Relaxed crystal structures

GdCu5 (F-43m), relaxed in r2SCAN:
{"group": "F-43m", "cell": {"a": 7.002}, "sites": [["Gd", "4a", 0, 0, 0], ["Cu", "4c", 0.25, 0.25, 0.25], ["Cu", "16e", 0.6235, 0.6235, 0.6235]]}

Ca2Cu10H (Amm2), relaxed in r2SCAN:
{"group": "Amm2", "cell": {"a": 8.046, "b": 5.035, "c": 8.83}, "sites": [["Ca", "4c", 0.2508, 0, 0], ["Cu", "4c", 0.2528, 0, 0.3391], ["Cu", "4c", 0.2531, 0, 0.6695], ["Cu", "2a", 0, 0, 0.501], ["Cu", "4d", 0, 0.2486, 0.2468], ["Cu", "2b", 0.5, 0, 0.5027], ["Cu", "4e", 0.5, 0.25, 0.2529], ["H", "2a", 0, 0, 0.1179]]}

SrCu5 (Cmcm), relaxed in r2SCAN:
{"group": "Cmcm", "cell": {"a": 9.16, "b": 9.258, "c": 4.581}, "sites": [["Sr", "4c", 0, 0.3352, 0.25], ["Cu", "4a", 0, 0, 0], ["Cu", "8g", 0.1684, 0.8192, 0.25], ["Cu", "8g", 0.2337, 0.0751, 0.25]]}

AcCu5 (Cmcm), relaxed in r2SCAN:
{"group": "Cmcm", "cell": {"a": 9.143, "b": 9.352, "c": 4.651}, "sites": [["Ac", "4c", 0, 0.3341, 0.25], ["Cu", "4a", 0, 0, 0], ["Cu", "8g", 0.1635, 0.8201, 0.25], ["Cu", "8g", 0.2372, 0.0748, 0.25]]}

LaCu5 (Cmcm), relaxed in r2SCAN:
{"group": "Cmcm", "cell": {"a": 8.859, "b": 9.33, "c": 4.596}, "sites": [["La", "4c", 0, 0.3332, 0.25], ["Cu", "4a", 0, 0, 0], ["Cu", "8g", 0.1624, 0.8173, 0.25], ["Cu", "8g", 0.2433, 0.0723, 0.25]]}

LaCu5 (Cmcm), relaxed in PBE:
{"group": "Cmcm", "cell": {"a": 8.904, "b": 9.473, "c": 4.648}, "sites": [["La", "4c", 0, 0.3311, 0.25], ["Cu", "4a", 0, 0, 0], ["Cu", "8g", 0.1622, 0.8173, 0.25], ["Cu", "8g", 0.2467, 0.072, 0.25]]}
